Relaxed surfaces of FeCo6Zn3 (P21/m)

Miller indices refer to the conventional cell with roughly a = 7.0 Å, b = 4.0 Å, c = 8.5 Å, beta = 106.2°. A slab's termination, or an adsorbate's site, needn't be the most stable one. Unless it was free, the lattice is the bulk crystal's, which may come from another functional.

A (100) slab (24 Co, 4 Fe and 12 Zn atoms), relaxed in RPBE:
40
Lattice="4.094 0 0 0 8.6962 0 0 0 27.0796" pbc="T T F"
Co 3.071 4.211 6.813
Zn 1.024 6.276 7.076
Zn 3.071 8.179 7.797
Co 1.024 3.962 7.92
Zn 1.024 1.465 8.298
Co 3.071 5.736 8.499
Co 3.071 3.253 9.077
Co 1.024 7.755 9.167
Co 3.071 0.967 9.834
Fe 1.024 5.379 9.851
Co 1.024 2.909 10.399
Fe 3.071 7.27 10.491
Co 3.071 4.854 11.025
Co 1.024 0.55 11.15
Zn 3.071 2.468 11.825
Co 1.024 6.864 11.756
Co 3.071 0.038 12.42
Zn 1.024 4.389 12.498
Co 1.024 1.915 13.15
Zn 3.071 6.292 13.173
Co 3.071 3.903 13.927
Zn 1.024 8.222 13.904
Zn 3.071 1.429 14.579
Co 1.024 5.78 14.657
Zn 1.024 3.35 15.251
Co 3.071 7.65 15.321
Co 3.071 5.268 15.927
Co 1.024 0.964 16.052
Fe 1.024 7.244 16.585
Co 3.071 2.909 16.678
Fe 3.071 0.439 17.226
Co 1.024 4.851 17.243
Co 3.071 6.759 17.91
Co 1.024 2.565 18
Co 1.024 0.082 18.578
Zn 3.071 4.353 18.779
Co 3.071 1.856 19.157
Zn 1.024 6.335 19.279
Zn 3.071 8.238 20
Co 1.024 1.607 20.264

A (100) slab with O added as an adsorbate (48 Co, 8 Fe, 1 O and 24 Zn atoms), relaxed in RPBE with the first 56 atoms held:
81
Lattice="8.188 0 0 0 8.6962 0 0 0 27.0796" pbc="T T F"
Co 3.071 4.211 5.563
Co 7.165 4.211 5.563
Zn 1.024 6.276 5.826
Zn 5.118 6.276 5.826
Zn 3.071 8.179 6.547
Zn 7.165 8.179 6.547
Co 1.024 3.962 6.67
Co 5.118 3.962 6.67
Zn 1.024 1.465 7.048
Zn 5.118 1.465 7.048
Co 3.071 5.736 7.249
Co 7.165 5.736 7.249
Co 3.071 3.253 7.827
Co 7.165 3.253 7.827
Co 1.024 7.755 7.917
Co 5.118 7.755 7.917
Co 3.071 0.967 8.584
Co 7.165 0.967 8.584
Fe 1.024 5.379 8.601
Fe 5.118 5.379 8.601
Co 1.024 2.909 9.149
Co 5.118 2.909 9.149
Fe 3.071 7.27 9.241
Fe 7.165 7.27 9.241
Co 3.071 4.854 9.775
Co 7.165 4.854 9.775
Co 1.024 0.55 9.9
Co 5.118 0.55 9.9
Co 1.024 6.864 10.506
Co 5.118 6.864 10.506
Zn 3.071 2.468 10.575
Zn 7.165 2.468 10.575
Co 3.071 0.038 11.17
Co 7.165 0.038 11.17
Zn 1.024 4.389 11.248
Zn 5.118 4.389 11.248
Co 1.024 1.915 11.9
Co 5.118 1.915 11.9
Zn 3.071 6.292 11.923
Zn 7.165 6.292 11.923
Co 3.071 3.903 12.677
Co 7.165 3.903 12.677
Zn 1.024 8.222 12.654
Zn 5.118 8.222 12.654
Zn 3.071 1.429 13.329
Zn 7.165 1.429 13.329
Co 1.024 5.78 13.407
Co 5.118 5.78 13.407
Zn 1.024 3.35 14.001
Zn 5.118 3.35 14.001
Co 3.071 7.65 14.071
Co 7.165 7.65 14.071
Co 3.071 5.268 14.677
Co 7.165 5.268 14.677
Co 1.024 0.964 14.802
Co 5.118 0.964 14.802
Fe 1.021 7.243 15.329
Fe 5.12 7.242 15.328
Co 3.071 2.891 15.437
Co 7.165 2.911 15.437
Fe 3.07 0.445 15.983
Fe 7.164 0.469 15.997
Co 1.008 4.844 15.997
Co 5.134 4.842 15.998
Co 3.072 6.78 16.666
Co 7.164 6.764 16.653
Co 0.991 2.544 16.76
Co 5.153 2.541 16.759
Co 0.997 0.069 17.295
Co 5.143 0.062 17.292
Zn 7.165 4.343 17.54
Zn 3.07 4.401 17.453
Co 3.072 1.939 17.845
Co 7.166 1.841 18.016
Zn 1.012 6.334 18.024
Zn 5.129 6.329 18.025
Zn 3.071 8.149 18.737
Zn 7.164 8.222 18.76
Co 1.093 1.503 19.07
Co 5.053 1.493 19.071
O 3.074 1.309 19.676

A (100) slab with CO added as an adsorbate (1 C, 48 Co, 8 Fe, 1 O and 24 Zn atoms, net moment 1.3 μB), relaxed in RPBE with the first 56 atoms held:
82
Lattice="8.188 0 0 0 8.6962 0 0 0 27.0796" pbc="T T F"
Co 3.071 4.211 5.563
Co 7.165 4.211 5.563
Zn 1.024 6.276 5.826
Zn 5.118 6.276 5.826
Zn 3.071 8.179 6.547
Zn 7.165 8.179 6.547
Co 1.024 3.962 6.67
Co 5.118 3.962 6.67
Zn 1.024 1.465 7.048
Zn 5.118 1.465 7.048
Co 3.071 5.736 7.249
Co 7.165 5.736 7.249
Co 3.071 3.253 7.827
Co 7.165 3.253 7.827
Co 1.024 7.755 7.917
Co 5.118 7.755 7.917
Co 3.071 0.967 8.584
Co 7.165 0.967 8.584
Fe 1.024 5.379 8.601
Fe 5.118 5.379 8.601
Co 1.024 2.909 9.149
Co 5.118 2.909 9.149
Fe 3.071 7.27 9.241
Fe 7.165 7.27 9.241
Co 3.071 4.854 9.775
Co 7.165 4.854 9.775
Co 1.024 0.55 9.9
Co 5.118 0.55 9.9
Co 1.024 6.864 10.506
Co 5.118 6.864 10.506
Zn 3.071 2.468 10.575
Zn 7.165 2.468 10.575
Co 3.071 0.038 11.17
Co 7.165 0.038 11.17
Zn 1.024 4.389 11.248
Zn 5.118 4.389 11.248
Co 1.024 1.915 11.9
Co 5.118 1.915 11.9
Zn 3.071 6.292 11.923
Zn 7.165 6.292 11.923
Co 3.071 3.903 12.677
Co 7.165 3.903 12.677
Zn 1.024 8.222 12.654
Zn 5.118 8.222 12.654
Zn 3.071 1.429 13.329
Zn 7.165 1.429 13.329
Co 1.024 5.78 13.407
Co 5.118 5.78 13.407
Zn 1.024 3.35 14.001
Zn 5.118 3.35 14.001
Co 3.071 7.65 14.071
Co 7.165 7.65 14.071
Co 3.071 5.268 14.677
Co 7.165 5.268 14.677
Co 1.024 0.964 14.802
Co 5.118 0.964 14.802
Fe 1.024 7.24 15.32
Fe 5.118 7.253 15.339
Co 3.072 2.907 15.433
Co 7.163 2.907 15.433
Fe 3.069 0.453 15.999
Fe 7.166 0.453 15.999
Co 1.024 4.846 15.991
Co 5.118 4.853 15.991
Co 3.072 6.762 16.646
Co 7.163 6.762 16.646
Co 1.024 2.536 16.725
Co 5.118 2.554 16.741
Co 1.024 0.026 17.273
Co 5.118 0.092 17.355
Zn 3.075 4.371 17.503
Zn 7.16 4.371 17.503
Co 3.053 1.876 17.935
Co 7.183 1.876 17.935
Zn 1.024 6.32 18.027
Zn 5.118 6.348 18.026
Zn 3.024 8.238 18.738
Zn 7.211 8.238 18.738
Co 5.118 1.638 19.025
Co 1.024 1.53 19.079
C 1.027 2.578 20.509
O 1.03 3.3 21.425

A (100) slab with CO added as an adsorbate (1 C, 48 Co, 8 Fe, 1 O and 24 Zn atoms, net moment 0.9 μB), relaxed in RPBE with the first 56 atoms held:
82
Lattice="8.188 0 0 0 8.6962 0 0 0 27.0796" pbc="T T F"
Co 3.071 4.211 5.563
Co 7.165 4.211 5.563
Zn 1.024 6.276 5.826
Zn 5.118 6.276 5.826
Zn 3.071 8.179 6.547
Zn 7.165 8.179 6.547
Co 1.024 3.962 6.67
Co 5.118 3.962 6.67
Zn 1.024 1.465 7.048
Zn 5.118 1.465 7.048
Co 3.071 5.736 7.249
Co 7.165 5.736 7.249
Co 3.071 3.253 7.827
Co 7.165 3.253 7.827
Co 1.024 7.755 7.917
Co 5.118 7.755 7.917
Co 3.071 0.967 8.584
Co 7.165 0.967 8.584
Fe 1.024 5.379 8.601
Fe 5.118 5.379 8.601
Co 1.024 2.909 9.149
Co 5.118 2.909 9.149
Fe 3.071 7.27 9.241
Fe 7.165 7.27 9.241
Co 3.071 4.854 9.775
Co 7.165 4.854 9.775
Co 1.024 0.55 9.9
Co 5.118 0.55 9.9
Co 1.024 6.864 10.506
Co 5.118 6.864 10.506
Zn 3.071 2.468 10.575
Zn 7.165 2.468 10.575
Co 3.071 0.038 11.17
Co 7.165 0.038 11.17
Zn 1.024 4.389 11.248
Zn 5.118 4.389 11.248
Co 1.024 1.915 11.9
Co 5.118 1.915 11.9
Zn 3.071 6.292 11.923
Zn 7.165 6.292 11.923
Co 3.071 3.903 12.677
Co 7.165 3.903 12.677
Zn 1.024 8.222 12.654
Zn 5.118 8.222 12.654
Zn 3.071 1.429 13.329
Zn 7.165 1.429 13.329
Co 1.024 5.78 13.407
Co 5.118 5.78 13.407
Zn 1.024 3.35 14.001
Zn 5.118 3.35 14.001
Co 3.071 7.65 14.071
Co 7.165 7.65 14.071
Co 3.071 5.268 14.677
Co 7.165 5.268 14.677
Co 1.024 0.964 14.802
Co 5.118 0.964 14.802
Fe 1.024 7.241 15.331
Fe 5.116 7.24 15.332
Co 7.164 2.913 15.429
Co 3.07 2.899 15.46
Fe 7.165 0.436 15.953
Fe 3.07 0.472 16.019
Co 1.026 4.849 15.995
Co 5.116 4.848 15.995
Co 3.069 6.766 16.648
Co 1.031 2.532 16.719
Co 5.109 2.531 16.719
Co 7.165 6.778 16.665
Co 1.012 0.083 17.319
Co 5.129 0.082 17.317
Zn 3.07 4.379 17.509
Zn 7.164 4.367 17.522
Co 7.163 1.873 17.876
Zn 1.017 6.337 18.024
Zn 5.123 6.336 18.023
Co 3.07 1.971 18.154
Zn 3.071 8.227 18.668
Zn 7.164 8.261 18.764
Co 0.904 1.594 19.038
Co 5.236 1.587 19.04
C 3.082 2.59 19.795
O 3.085 3.028 20.897

A (100) slab (48 Co, 8 Fe and 24 Zn atoms), relaxed in RPBE with the first 56 atoms held:
80
Lattice="8.188 0 0 0 8.6962 0 0 0 27.0796" pbc="T T F"
Co 3.071 4.211 5.563
Co 7.165 4.211 5.563
Zn 1.024 6.276 5.826
Zn 5.118 6.276 5.826
Zn 3.071 8.179 6.547
Zn 7.165 8.179 6.547
Co 1.024 3.962 6.67
Co 5.118 3.962 6.67
Zn 1.024 1.465 7.048
Zn 5.118 1.465 7.048
Co 3.071 5.736 7.249
Co 7.165 5.736 7.249
Co 3.071 3.253 7.827
Co 7.165 3.253 7.827
Co 1.024 7.755 7.917
Co 5.118 7.755 7.917
Co 3.071 0.967 8.584
Co 7.165 0.967 8.584
Fe 1.024 5.379 8.601
Fe 5.118 5.379 8.601
Co 1.024 2.909 9.149
Co 5.118 2.909 9.149
Fe 3.071 7.27 9.241
Fe 7.165 7.27 9.241
Co 3.071 4.854 9.775
Co 7.165 4.854 9.775
Co 1.024 0.55 9.9
Co 5.118 0.55 9.9
Co 1.024 6.864 10.506
Co 5.118 6.864 10.506
Zn 3.071 2.468 10.575
Zn 7.165 2.468 10.575
Co 3.071 0.038 11.17
Co 7.165 0.038 11.17
Zn 1.024 4.389 11.248
Zn 5.118 4.389 11.248
Co 1.024 1.915 11.9
Co 5.118 1.915 11.9
Zn 3.071 6.292 11.923
Zn 7.165 6.292 11.923
Co 3.071 3.903 12.677
Co 7.165 3.903 12.677
Zn 1.024 8.222 12.654
Zn 5.118 8.222 12.654
Zn 3.071 1.429 13.329
Zn 7.165 1.429 13.329
Co 1.024 5.78 13.407
Co 5.118 5.78 13.407
Zn 1.024 3.35 14.001
Zn 5.118 3.35 14.001
Co 3.071 7.65 14.071
Co 7.165 7.65 14.071
Co 3.071 5.268 14.677
Co 7.165 5.268 14.677
Co 1.024 0.964 14.802
Co 5.118 0.964 14.802
Fe 1.021 7.245 15.335
Fe 5.12 7.245 15.335
Co 3.071 2.91 15.426
Co 7.165 2.91 15.426
Fe 3.071 0.441 15.975
Fe 7.165 0.442 15.979
Co 1.024 4.852 15.994
Co 5.117 4.852 15.994
Co 1.023 2.564 16.745
Co 5.118 2.564 16.745
Co 3.071 6.76 16.659
Co 7.165 6.76 16.66
Co 1.024 0.08 17.33
Co 5.117 0.08 17.33
Zn 3.071 4.352 17.529
Zn 7.165 4.353 17.529
Co 3.071 1.853 17.904
Co 7.165 1.854 17.905
Zn 1.023 6.334 18.031
Zn 5.118 6.334 18.031
Zn 3.071 8.237 18.751
Zn 7.165 8.239 18.754
Co 1.024 1.61 19.013
Co 5.117 1.61 19.013
